Relaxed crystal structures

Hf3GeO8 (I-42m), relaxed in PBE:
{"group": "I-42m", "cell": {"a": 5.026, "c": 10.547}, "sites": [["Ge", "2a", 0, 0, 0], ["Hf", "2b", 0, 0, 0.5], ["Hf", "4d", 0, 0.5, 0.25], ["O", "8i", 0.216, 0.216, 0.0887], ["O", "8i", 0.1967, 0.1967, 0.3397]]}

GaTaO4 (P2/c), relaxed in PBE:
{"group": "P2/c", "cell": {"a": 4.641, "b": 5.647, "c": 5.019, "beta": 89.76}, "sites": [["Ga", "2f", 0.5, 0.6617, 0.25], ["Ta", "2e", 0, 0.1776, 0.25], ["O", "4g", 0.2267, 0.1142, 0.9207], ["O", "4g", 0.2704, 0.3844, 0.419]]}

Hf3GeO8 (P-43m), relaxed in PBE:
{"group": "P-43m", "cell": {"a": 5.08}, "sites": [["Hf", "3c", 0, 0.5, 0.5], ["Ge", "1a", 0, 0, 0], ["O", "4e", 0.2053, 0.2053, 0.2053], ["O", "4e", 0.6999, 0.6999, 0.6999]]}

Hf3GeO7 (R3m), relaxed in PBE:
{"group": "R3m", "cell": {"a": 7.339, "c": 8.31}, "sites": [["Ge", "3a", 0, 0, 0.03], ["Hf", "9b", 0.1741, 0.8259, 0.331], ["O", "9b", 0.8612, 0.1388, 0.9272], ["O", "9b", 0.2058, 0.7942, 0.0798], ["O", "3a", 0, 0, 0.6953]]}

Hf3GeO8 (P1), relaxed in PBE:
{"group": "P1", "cell": {"a": 5.098, "b": 5.063, "c": 5.385, "alpha": 88.03, "beta": 97.78, "gamma": 87.66}, "sites": [["Ge", "1a", 0.27, 0.035, 0.195], ["Hf", "1a", 0.7577, 0.5344, 0.2809], ["Hf", "1a", 0.764, 0.9634, 0.7795], ["Hf", "1a", 0.303, 0.4599, 0.718], ["O", "1a", 0.1125, 0.2798, 0.3769], ["O", "1a", 1.0048, 0.792, 0.1158], ["O", "1a", 0.9778, 0.7037, 0.6039], ["O", "1a", 0.0865, 0.1966, 0.8868], ["O", "1a", 0.4813, 0.8079, 0.4327], ["O", "1a", 0.5548, 0.2186, 0.0703], ["O", "1a", 0.6221, 0.3035, 0.5764], ["O", "1a", 0.5194, 0.7163, 0.9472]]}

Hf3GeO8 (P2), relaxed in PBE:
{"group": "P2", "cell": {"a": 4.846, "b": 5.644, "c": 5.145, "beta": 91.81}, "sites": [["Ge", "1a", 0, 0.19, 0], ["Hf", "1b", 0, 0.8424, 0.5], ["Hf", "1c", 0.5, 0.6968, 0], ["Hf", "1d", 0.5, 0.3239, 0.5], ["O", "2e", 0.2155, 0.132, 0.6989], ["O", "2e", 0.2272, 0.9267, 0.1747], ["O", "2e", 0.2525, 0.4044, 0.1612], ["O", "2e", 0.287, 0.6228, 0.6611]]}

Sc2Ge2O7 (C2/m), relaxed in PBE:
{"group": "C2/m", "cell": {"a": 6.604, "b": 8.807, "c": 4.979, "beta": 102.83}, "sites": [["Sc", "4g", 0, 0.31, 0], ["Ge", "4i", 0.2372, 0, 0.4014], ["O", "2c", 0, 0, 0.5], ["O", "4i", 0.4148, 0, 0.7294], ["O", "8j", 0.2369, 0.1672, 0.2016]]}
